Relaxed structures from a DFT study of the reaction Si-O + H2O → Si-OH + H-O of one molecule with one Si-O bond in amorphous SiO2 of low density

They can include metastable forms, forms that only their symmetry keeps from distorting, and reference structures, such as a clean host or a free molecule. Many lattices were held, and may come from another functional. Learned potentials proposed many of the starting structures, and made any amorphous part.

A cell of the film after the gas was taken out (72 O and 36 Si atoms), relaxed in r2SCAN+rVV10:
108
Lattice="12.0063 -0.0987 -0.417 -0.0958 12.1549 0.129 -0.4126 0.1279 12.502" pbc="T T T"
O 10.161 1.202 -0.16
O 7.895 2.537 -0.041
Si 7.564 4.096 -0.007
O 1.807 4.373 0.02
Si 10.782 10.137 0.137
O 11.798 11.407 0.152
O 1.601 7.037 0.317
O 11.665 8.796 0.318
O 7.847 12.067 0.329
O 8.898 4.954 0.383
O 0.732 1.881 0.534
Si 0.541 3.49 0.538
Si 1.248 8.557 0.742
O 7.205 9.546 0.726
Si 7.1 7.935 0.793
O 6.442 4.338 1.138
O 9.658 10.338 1.286
Si 8.087 10.781 1.297
O 8.495 7.36 1.409
Si 9.097 5.886 1.706
O 5.853 7.538 1.75
O 0.179 4.006 2.008
O 10.649 5.996 2.113
O 1.788 8.712 2.258
Si 6.716 4.491 2.724
O 7.663 11.128 2.833
O 8.201 5.177 2.876
Si -0.041 5.256 2.991
O 1.23 6.248 3.057
Si 5.277 7.041 3.186
O 5.574 5.449 3.334
O 3.695 7.243 3.271
O 6.729 3.022 3.393
Si 2.127 7.569 3.362
O 8.543 1.096 4.037
O 11.723 4.485 4.012
Si 8.305 11.621 4.247
O 6.014 7.87 4.387
O 9.664 10.743 4.446
O 8.637 8.257 4.518
Si 7.532 2.267 4.573
O 11.285 8.597 4.697
O 1.786 8.104 4.848
Si 9.843 9.238 5.04
Si 7.339 7.586 5.269
O 8.35 3.4 5.363
O 7.378 5.97 5.416
Si 11.39 5.037 5.481
O 6.456 1.575 5.565
O 9.861 5.505 5.567
O 7.416 11.357 5.603
Si 0.535 7.992 5.869
Si 8.434 4.882 5.967
O 0.286 6.43 6.206
Si 6.494 0.154 6.335
O 4.955 11.589 6.336
O 11.606 3.828 6.503
O 9.762 9.307 6.66
O 7.386 8.204 6.787
O 2.635 0.073 7.122
O 3.218 9.664 7.122
O 0.855 8.688 7.296
Si 3.768 11.162 7.323
O 8.207 4.738 7.568
Si 8.799 8.419 7.598
O 6.9 0.466 7.89
O 10.765 1.702 7.923
O 9.484 6.978 7.906
O 1.329 2.277 7.955
Si 2.204 8.907 8.149
Si -0.121 2.977 8.163
Si 1.83 0.789 8.335
O 2.858 7.505 8.645
Si 8.685 5.8 8.688
Si 11.098 0.399 8.85
O 4.386 11.166 8.819
O 0.407 12.067 8.827
O 9.79 11.496 8.948
O 8.652 9.115 9.019
Si 6.935 0.361 9.519
O -0.121 3.852 9.511
O 7.505 6.541 9.484
O 1.944 9.776 9.519
O 2.878 0.914 9.579
O 9.603 5.008 9.726
Si 8.864 10.475 9.817
O 4.976 6.509 9.859
O 7.356 11.026 10.011
Si 3.523 7.124 10.077
Si 4.018 12.094 10.096
O 5.508 0.709 10.238
Si 11.076 4.619 10.18
O 8.005 1.302 10.318
O 11.401 0.887 10.358
Si 6.381 6.333 10.613
O -0.027 6.033 10.872
O 2.625 6.041 10.854
O 3.61 8.457 11.01
Si 2.647 9.762 11.009
O 6.538 4.8 11.124
O 9.582 10.2 11.226
O 3.521 11.102 11.271
O 10.928 3.808 11.57
Si 1.321 5.947 11.776
O 6.495 7.404 11.824
Si 8.188 1.325 11.949
Si 11.255 0.88 11.961
O 1.555 9.675 12.187

A cell of the film with the gas or its products, at a minimum along the reaction's path (2 H, 73 O and 36 Si atoms), relaxed in r2SCAN+rVV10:
111
Lattice="12.4494 0.5335 -0.5064 0.535 12.3085 0.1234 -0.499 0.114 12.1183" pbc="T T T"
O 7.397 6.465 -0.17
O 11.633 1.905 -0.072
Si 7.789 3.253 0.004
Si 4.276 9.136 0.033
Si 11.578 10.479 -0.007
Si 10.779 3.196 0.379
O 9.214 2.788 0.636
O 11.178 6.347 0.601
Si 6.344 5.615 0.744
O 2.914 9.65 0.738
O 10.338 10.056 0.947
O 6.96 4.153 1.07
Si 2.06 6.228 1.214
O 1.236 7.624 1.177
O 5.17 8.523 1.238
O 0.426 10.075 1.464
O 11.474 3.955 1.647
Si 1.696 9.11 1.642
Si 11.994 5.501 1.744
O 1.138 5.094 1.907
O 3.434 6.547 2.023
O 6.028 6.299 2.179
Si 4.817 7.359 2.321
Si 10.293 9.839 2.553
O 11.272 8.634 2.996
O 8.746 9.547 2.974
O 11.716 6.087 3.22
O 2.151 9.041 3.181
O 10.786 11.175 3.349
O 4.627 8.069 3.751
Si 11.692 7.48 4.048
O 6.655 10.87 3.999
O 3.986 10.618 4.051
Si 3.425 9.095 4.166
Si 7.97 9.985 4.328
O 9.52 0.885 4.768
Si 5.282 11.19 4.814
Si 10.395 11.617 4.86
O 4.701 0.473 5.009
O 0.695 7.219 5.206
O 10.585 7.449 5.23
O 7.505 8.717 5.201
O 9.028 10.82 5.25
O 7.03 1.605 5.523
O 2.924 8.628 5.612
O 9.036 3.28 5.706
Si 8.62 1.719 5.809
O 11.576 11.259 5.895
Si 5.615 1.169 6.167
O 5.254 10.392 6.231
Si 1.708 7.839 6.315
Si 10.212 7.01 6.74
O 4.837 2.435 6.793
O 7.558 5.225 6.769
O 10.122 5.396 6.832
Si 7.446 8.421 6.787
Si 8.9 4.359 6.9
O 6.21 7.399 7.045
Si 12.483 10.757 7.12
O 2.325 6.62 7.19
O 8.857 7.749 7.215
O 0.936 8.96 7.183
O 8.931 1.175 7.317
O 6.434 12.349 7.437
O 5.196 4.947 7.625
Si 5.986 10.796 7.621
Si 6.442 5.937 7.691
O 7.235 9.753 7.711
O 11.373 7.415 7.764
Si 4.484 3.531 7.931
O 2.923 3.991 7.86
O 0.957 11.437 8.227
O 8.816 3.571 8.313
Si 2.399 5.461 8.327
O 11.581 10.237 8.382
Si 8.675 1.995 8.702
O 0.901 5.255 8.889
O 4.968 10.671 8.855
O 7.196 1.632 9.228
O 6.838 6.227 9.233
O 4.928 2.928 9.374
Si -0.101 6.376 9.448
O 3.35 5.953 9.547
Si 12.364 9.665 9.695
O 9.805 1.697 9.784
H 8.108 9.958 9.847
Si 1.379 11.631 9.8
O 0.658 7.727 9.918
O 2.94 12.016 9.931
Si 5.837 1.774 10.1
O 4.916 0.458 10.246
O 11.613 6.324 10.22
Si 4.476 11.501 10.158
O -0.116 0.396 10.431
O 9.068 6.552 10.549
O 1.094 10.198 10.528
O 7.777 10.607 10.483
Si 7.58 5.933 10.618
Si 10.936 1.078 10.739
O 7.578 4.323 10.835
O 11.322 9.504 10.928
Si 3.354 6.392 11.089
O 3.511 8.009 11.139
Si 10.419 5.955 11.193
O 10.329 4.345 11.254
H 7.952 10.234 11.358
O 4.489 10.49 11.422
O 10.856 11.994 11.379
O 6.333 2.175 11.599
O 1.978 5.918 11.826
O 4.533 5.637 11.91

A cell of the film with the gas or its products, at a minimum along the reaction's path (2 H, 73 O and 36 Si atoms), relaxed in r2SCAN+rVV10:
111
Lattice="12.4494 0.5335 -0.5064 0.535 12.3085 0.1234 -0.499 0.114 12.1183" pbc="T T T"
O 11.433 1.8 0.031
Si 7.699 3.338 -0.033
O 7.503 6.548 0.032
Si 4.26 9.164 0.039
Si 11.592 10.265 0.169
Si 10.683 3.164 0.433
O 9.094 2.85 0.655
O 11.235 6.283 0.653
O 2.834 9.507 0.707
Si 6.35 5.696 0.81
O 6.866 4.187 1.071
O 10.473 9.651 1.145
Si 2.106 6.211 1.331
O 5.118 8.527 1.263
O 1.206 7.549 1.541
O 0.451 10.002 1.587
O 11.465 3.896 1.676
Si 12.104 5.402 1.722
O 1.233 4.93 1.8
Si 1.734 9.072 1.789
O 3.466 6.513 2.166
O 6.04 6.342 2.259
Si 4.822 7.39 2.397
Si 10.291 9.693 2.744
O 8.693 9.607 3.014
O 12.015 6.055 3.18
O 2.321 9.23 3.265
O 10.816 11.099 3.417
O 11.082 8.487 3.476
O 4.693 8.123 3.82
Si 12.04 7.36 4.119
O 6.753 11.142 4.061
O 4.165 10.704 4.222
Si 3.572 9.212 4.275
Si 7.946 10.1 4.359
O 9.388 0.863 4.8
O 1.063 7.416 4.949
Si 5.41 11.404 4.941
Si 10.391 11.621 4.897
O 4.571 0.684 4.987
O 7.354 8.845 5.159
O 9.086 10.751 5.332
O 11.565 6.865 5.564
O 6.901 1.391 5.696
O 3.084 8.832 5.757
Si 8.48 1.576 5.933
O 8.768 3.167 5.926
O 11.569 11.388 5.962
O 9.074 7.155 6.108
Si 5.361 1.473 6.173
Si 1.814 7.991 6.281
O 5.618 10.717 6.413
O 4.874 2.966 6.51
Si 7.842 8.118 6.498
Si 10.46 6.56 6.66
O 10.324 4.982 6.929
O 6.532 7.361 7.04
O 0.866 9.015 7.104
Si 8.986 4.136 7.2
O 2.325 6.779 7.211
Si 12.457 10.799 7.154
O 8.859 0.952 7.398
O 7.746 5.115 7.45
O 5.079 0.653 7.54
O 8.423 9.06 7.707
O 2.884 4.179 7.755
O 5.194 5.213 7.798
H 9.375 9.229 7.769
Si 4.453 3.783 7.852
Si 5.748 11.355 7.905
Si 6.541 6.041 7.963
O 10.925 7.247 8.053
Si 2.305 5.589 8.303
O 0.913 11.454 8.326
O 11.525 10.215 8.388
H 7.67 10.285 8.379
O 9.11 3.256 8.535
O 7.136 11.069 8.642
O 0.762 5.331 8.722
Si 8.577 1.748 8.795
O 4.511 10.926 8.867
Si 12.206 6.856 8.977
O 7.006 1.671 9.12
O 4.798 3.006 9.237
O 6.752 6.548 9.483
O 3.202 5.985 9.591
Si 12.308 9.628 9.713
O 0.541 7.692 9.833
Si 1.207 11.641 9.929
O 12.006 0.784 10.025
O 9.415 1.261 10.046
Si 5.672 1.868 10.018
O 2.683 12.205 10.234
O 4.732 0.584 10.329
O 11.725 6.197 10.34
Si 4.222 11.668 10.283
O 9.139 6.578 10.616
O 1.042 10.143 10.552
O 7.528 4.464 10.847
Si 7.608 6.088 10.759
Si 10.676 0.87 10.944
O 3.611 8.117 11.036
O 11.345 9.413 10.997
Si 3.373 6.512 11.09
O 10.295 4.292 11.295
Si 10.456 5.897 11.251
O 6.235 2.309 11.486
O 4.385 10.611 11.507
O 10.695 11.802 11.701
O 4.581 5.792 11.905
O 2.016 6.146 11.9

A cell of the film after the reaction (2 H, 73 O and 36 Si atoms), relaxed in r2SCAN+rVV10:
111
Lattice="12.4494 0.5335 -0.5064 0.535 12.3085 0.1234 -0.499 0.114 12.1183" pbc="T T T"
O 7.309 6.505 -0.212
O 4.973 5.489 -0.122
O 11.682 1.938 -0.032
Si 7.793 3.296 -0.025
Si 4.263 9.118 0.104
Si 11.675 10.478 0.105
Si 10.782 3.205 0.405
O 9.211 2.779 0.586
O 11.125 6.346 0.733
Si 6.328 5.632 0.76
O 2.9 9.625 0.808
O 10.416 10.032 1.011
O 7.01 4.197 1.07
O 5.138 8.508 1.324
Si 2.047 6.231 1.383
O 1.24 7.635 1.442
O 0.481 10.105 1.626
O 11.434 3.938 1.711
Si 11.963 5.478 1.844
Si 1.746 9.133 1.816
O 1.108 5.076 2.017
O 6.054 6.296 2.212
O 3.445 6.505 2.168
Si 4.832 7.334 2.41
Si 10.343 9.794 2.607
O 11.342 8.604 3.045
O 8.8 9.464 3.005
O 11.707 6.043 3.333
O 2.287 9.14 3.328
O 10.796 11.124 3.438
O 4.699 8.027 3.853
O 6.76 10.909 3.947
Si 11.761 7.465 4.107
Si 3.542 9.066 4.341
Si 7.993 9.93 4.328
O 4.15 10.556 4.398
O 9.385 0.779 4.828
Si 5.498 11.245 4.929
Si 10.37 11.541 4.944
O 4.74 0.531 4.977
O 7.415 8.659 5.135
O 0.786 7.196 5.217
O 10.696 7.49 5.322
O 9.06 10.652 5.336
O 6.973 1.59 5.734
O 9.044 3.189 5.749
O 3.017 8.541 5.761
Si 8.572 1.651 5.903
O 11.564 11.286 5.99
Si 5.448 1.317 6.216
Si 1.729 7.81 6.392
O 5.877 10.591 6.362
O 4.686 2.686 6.596
O 10.108 5.342 6.747
Si 7.332 8.192 6.662
Si 10.202 6.951 6.754
O 6.119 7.149 6.818
Si 8.92 4.282 6.926
O 7.485 4.991 6.871
O 8.763 7.578 7.087
O 0.915 8.956 7.191
Si 12.504 10.766 7.18
O 2.247 6.589 7.314
O 8.968 1.144 7.407
O 5.392 0.404 7.538
Si 6.398 5.832 7.711
O 5.085 4.962 7.828
Si 4.366 3.53 7.935
O 11.205 7.372 7.929
O 7.088 9.252 7.912
Si 6.259 11.068 7.895
O 2.802 3.965 7.962
O 1.006 11.437 8.263
O 8.975 3.558 8.377
Si 2.287 5.427 8.444
H 7.874 9.433 8.458
O 11.632 10.26 8.469
O 7.734 11.297 8.609
Si 8.762 2.005 8.773
H 7.892 12.22 8.847
O 5.066 10.649 8.935
O 0.772 5.223 8.967
Si 12.275 6.915 9.041
O 6.893 6.308 9.182
O 7.264 1.638 9.3
O 4.874 2.783 9.286
O 3.224 5.898 9.676
Si 1.452 11.629 9.831
O 9.861 1.649 9.859
O 0.67 7.716 9.91
O 3.007 12.041 9.954
Si 5.829 1.751 10.102
Si 4.519 11.472 10.21
Si 0.001 9.14 10.263
O 5.015 0.386 10.375
O 11.62 6.427 10.401
O -0.051 0.367 10.494
O 1.217 10.177 10.539
Si 7.562 5.99 10.608
O 9.058 6.597 10.633
Si 11.011 1.064 10.813
O 7.566 4.375 10.805
O 11.474 9.519 11.038
Si 3.292 6.381 11.197
O 3.503 7.99 11.21
O 10.338 4.385 11.307
Si 10.395 6 11.307
O 4.473 10.467 11.484
O 10.939 11.989 11.483
O 6.292 2.256 11.579
O 1.922 5.971 11.973
